Relaxed crystal structures

CaBr2 (Pnnm), relaxed in PBE:
{"group": "Pnnm", "cell": {"a": 6.711, "b": 6.97, "c": 4.383}, "sites": [["Ca", "2a", 0, 0, 0], ["Br", "4g", 0.2758, 0.3286, 0]]}

CsCaBr3 (Pm-3m), relaxed in PBE:
{"group": "Pm-3m", "cell": {"a": 5.767}, "sites": [["Cs", "1b", 0.5, 0.5, 0.5], ["Ca", "1a", 0, 0, 0], ["Br", "3d", 0.5, 0, 0]]}

CsCaIBr2 (P4/mmm), relaxed in PBE:
{"group": "P4/mmm", "cell": {"a": 5.76, "c": 6.272}, "sites": [["Cs", "1d", 0.5, 0.5, 0.5], ["Ca", "1a", 0, 0, 0], ["Br", "2f", 0, 0.5, 0], ["I", "1b", 0, 0, 0.5]]}

CaIBr (P21/m), relaxed in PBE:
{"group": "P2_1/m", "cell": {"a": 7.636, "b": 4.422, "c": 7.741, "beta": 93.95}, "sites": [["Ca", "2e", 0.2574, 0.25, -0.0016], ["Br", "2e", 0.5984, 0.25, 0.1958], ["I", "2e", 0.9011, 0.25, 0.7661]]}

CaIBr (I4/m), relaxed in PBE:
{"group": "I4/m", "cell": {"a": 15.201, "c": 4.473}, "sites": [["Ca", "8h", 0.3505, 0.1669, 0], ["I", "8h", 0.1433, 0.1867, 0], ["Br", "8h", 0.5435, 0.1571, 0]]}

CaIBr (R-3), relaxed in PBE:
{"group": "R-3", "cell": {"a": 28.126, "c": 4.382}, "sites": [["Ca", "18f", 0.5744, 0.0061, 0.2474], ["I", "18f", 0.4454, 0.9256, 0.2468], ["Br", "18f", 0.5825, 0.941, 0.7321]]}

BaCa2I3Br3 (P2/m), relaxed in PBE:
{"group": "P2/m", "cell": {"a": 15.233, "b": 4.652, "c": 14.843, "beta": 92.66}, "sites": [["Ba", "1d", 0.5, 0, 0], ["Ba", "1f", 0, 0.5, 0.5], ["Ca", "2n", 0.7809, 0.5, 0.0181], ["Ca", "2m", 0.0277, 0, 0.2246], ["I", "2m", 0.6942, 0, 0.1321], ["I", "2n", 0.614, 0.5, 0.8824], ["I", "2n", 0.1404, 0.5, 0.322], ["Br", "2m", 0.8535, 0, 0.9245], ["Br", "2m", 0.9127, 0, 0.3765], ["Br", "2n", 0.934, 0.5, 0.1441]]}

BaCa2I3Br3 (P21/m), relaxed in PBE:
{"group": "P2_1/m", "cell": {"a": 16.902, "b": 4.542, "c": 16.745, "beta": 125.86}, "sites": [["Ba", "2e", 0.0897, 0.25, 0.9298], ["Ca", "2e", 0.3593, 0.25, 0.9331], ["Ca", "2e", 0.0307, 0.75, 0.6331], ["I", "2e", 0.8652, 0.25, 0.8948], ["I", "2e", 0.5644, 0.25, 0.1385], ["I", "2e", 0.1154, 0.75, 0.5067], ["Br", "2e", -0.0283, 0.75, 0.7606], ["Br", "2e", 0.2858, 0.75, 0.9868], ["Br", "2e", 0.1618, 0.25, 0.7509]]}

RbCaBr3 (Pnma), relaxed in PBE:
{"group": "Pnma", "cell": {"a": 8.138, "b": 11.313, "c": 7.89}, "sites": [["Rb", "4c", 0.0596, 0.25, 0.9827], ["Ca", "4b", 0, 0, 0.5], ["Br", "4c", 0.4828, 0.25, 0.0811], ["Br", "8d", 0.2943, 0.0417, 0.7034]]}
